Relaxed crystal structures

NaInSe2 (Fd-3m), relaxed in r2SCAN+rVV10:
{"group": "Fd-3m", "origin": 2, "cell": {"a": 11.438}, "sites": [["Na", "16c", 0, 0, 0], ["In", "16d", 0.5, 0.5, 0.5], ["Se", "32e", 0.2574, 0.2574, 0.2574]]}

Na2In2GeSe6 (Cc), relaxed in r2SCAN+rVV10:
{"group": "Cc", "cell": {"a": 12.725, "b": 8.096, "c": 12.822, "beta": 108.9}, "sites": [["Na", "4a", 0, 0.0763, 0], ["Na", "4a", 0.2184, 0.3052, 0.67], ["In", "4a", 0.0364, 0.4209, 0.3135], ["In", "4a", 0.3513, 0.0644, 0.0087], ["Ge", "4a", 0.2903, 0.226, 0.2551], ["Se", "4a", 0.0185, 0.2758, 0.4854], ["Se", "4a", 0.2103, 0.0038, 0.8112], ["Se", "4a", 0.213, 0.2578, 0.0636], ["Se", "4a", 0.25, 0.4603, 0.3461], ["Se", "4a", 0.4143, 0.2005, 0.6268], ["Se", "4a", 0.4847, 0.235, 0.2999]]}
